Relaxed structures: Cu2ScN2I

Films of Cu2ScN2I with (100) faces were cut to different thicknesses. Each has the bulk's composition, and bare surfaces. The in-plane lattice was held at the bulk's, and all atoms relaxed.

The (100) surface of Cu2ScN2I (I-4m2), 4.0 Å film, relaxed in PBE (VASP):
12
Lattice="4.0444 0 0 0 10.7922 0 0 0 15.0221" pbc="T T F"
I 2.022 8.362 3.591
Sc 0 8.159 5.826
N 2.022 8.602 6.576
N 0 6.483 6.954
Cu 2.022 6.747 7.208
Cu 2.022 10.211 7.385
Cu 0 4.815 7.637
Cu 0 1.351 7.814
N 2.022 1.087 8.068
N 0 3.206 8.446
Sc 2.022 2.763 9.196
I 0 2.966 11.431

The (100) surface of Cu2ScN2I (I-4m2), 6.1 Å film, relaxed in PBE (VASP):
18
Lattice="4.0444 0 0 0 10.7922 0 0 0 17.0442" pbc="T T F"
I 2.022 5.833 5.479
Sc 0 7.903 6.524
N 2.022 8.825 6.592
N 2.022 1.849 6.726
Cu 0 2.227 6.693
Cu 2.022 10.745 6.68
Sc 2.022 2.975 8.522
N 0 3.619 8.522
Cu 0 5.484 8.522
N 0 7.389 8.522
Cu 2.022 8.33 8.522
I 0 10.758 8.522
N 2.022 1.849 10.318
Cu 0 2.227 10.351
Cu 2.022 10.745 10.364
Sc 0 7.903 10.52
N 2.022 8.825 10.452
I 2.022 5.833 11.565

The (100) surface of Cu2ScN2I (I-4m2), 8.1 Å film, relaxed in PBE (VASP):
24
Lattice="4.0444 0 0 0 10.7922 0 0 0 19.0663" pbc="T T F"
I 2.022 5.637 5.819
Sc 0 7.953 6.547
N 2.022 8.812 6.63
N 2.022 1.744 6.731
Cu 0 2.14 6.736
Cu 2.022 10.683 6.783
Cu 0 5.489 8.324
N 0 3.513 8.389
Sc 2.022 2.881 8.495
N 0 7.523 8.524
Cu 2.022 8.3 8.559
I 0 0.079 8.898
I 2.022 5.475 10.169
N 2.022 2.127 10.542
Cu 0 2.904 10.507
Sc 0 8.277 10.571
Cu 2.022 0.093 10.742
N 2.022 8.909 10.677
Cu 0 5.287 12.283
N 0 7.14 12.335
Cu 2.022 7.536 12.33
N 0 3.416 12.437
Sc 2.022 2.557 12.519
I 0 0.241 13.247
